Relaxed point defects in Sc3Sb2Te (Immm)

Each is one defect in a periodic cell, named by the atoms that it adds and removes. Nearby atoms may have rearranged, and its site needn't be the most stable one. Unless it was free, the lattice is the bulk crystal's, which may come from another functional.

One interstitial B atom (BSb24Sc36Te12), relaxed in r2SCAN+rVV10 with the lattice free:
73
Lattice="0 -11.7357 0.0127 -12.3594 5.8678 -0.0064 0 -5.8543 -12.5322" pbc="T T T"
Sc -8.18 -11.728 -12.477
Te -8.23 -8.795 -12.513
Sc -8.284 -5.86 -12.484
Te -8.234 -2.927 -12.519
Sb -2.052 -11.858 -10.698
Sc -2.052 -8.896 -10.572
Sb -10.286 -11.727 -10.457
Sb -6.178 -5.859 -10.463
Sb -2.052 -5.896 -10.481
Sc -2.052 -14.711 -10.365
Sb -6.093 -11.725 -10.391
Sc -6.152 -8.812 -10.387
Sb -10.372 -5.857 -10.397
Sc -10.312 -2.944 -10.393
Sc -6.179 -2.919 -10.356
Sc -10.285 -8.787 -10.349
Sc -12.351 0.177 -8.456
Sc -8.221 -11.719 -8.431
Sc -3.774 -11.512 -8.424
Sc -0.33 -11.512 -8.424
B -2.052 -9.693 -8.389
Sc -8.243 -5.851 -8.438
Sc -4.113 -5.691 -8.45
Sb -0.006 -14.534 -8.321
Sb -8.2 -8.79 -8.332
Sb -4.066 -8.614 -8.344
Sb -0.039 -8.614 -8.344
Sb -8.264 -2.922 -8.338
Sb -4.099 -2.798 -8.334
Te -6.109 -11.734 -6.306
Sc -10.284 -8.8 -6.273
Te -10.355 -5.866 -6.313
Te -6.17 -5.867 -6.279
Te -2.052 -5.946 -6.272
Sc -2.052 -3.032 -6.256
Sc -10.308 -2.947 -6.25
Sc -6.18 -2.932 -6.279
Te -10.294 0.001 -6.285
Sc -6.156 -8.815 -6.244
Sc -2.052 -8.969 -6.128
Te -2.052 -11.903 -6.023
Sb -8.226 -8.803 -4.22
Sb -4.126 -2.953 -4.197
Sb -12.316 -2.943 -4.155
Sb -8.239 -2.935 -4.227
Sb -12.338 2.914 -4.203
Sb -4.148 -8.811 -4.149
Sc -8.268 -5.868 -4.141
Sc -4.126 -5.871 -4.096
Sc -12.338 -0.003 -4.103
Sc -8.196 0 -4.147
Sc -12.295 -5.882 -4.033
Sc -4.17 -0.014 -4.039
Sc -6.205 -8.819 -2.151
Sc -2.052 -8.835 -2.165
Sc -10.259 -2.951 -2.157
Sc -2.052 -2.973 -2.177
Sc -6.207 -2.95 -2.193
Sc -10.257 2.918 -2.199
Sb -6.216 -5.881 -2.097
Sb -2.052 -5.902 -2.087
Sb -10.249 -0.013 -2.104
Sb -2.052 -0.033 -2.051
Sb -10.241 -5.881 -2.025
Sb -6.223 -0.014 -2.031
Sc -4.17 -5.876 -0.054
Te -4.161 -2.932 -0.066
Sc -12.294 -0.009 -0.06
Te -12.303 2.936 -0.072
Te -4.129 -8.812 -0.003
Sc -12.34 -5.857 0.002
Te -12.336 -2.944 -0.009
Sc -4.124 0.011 -0.005
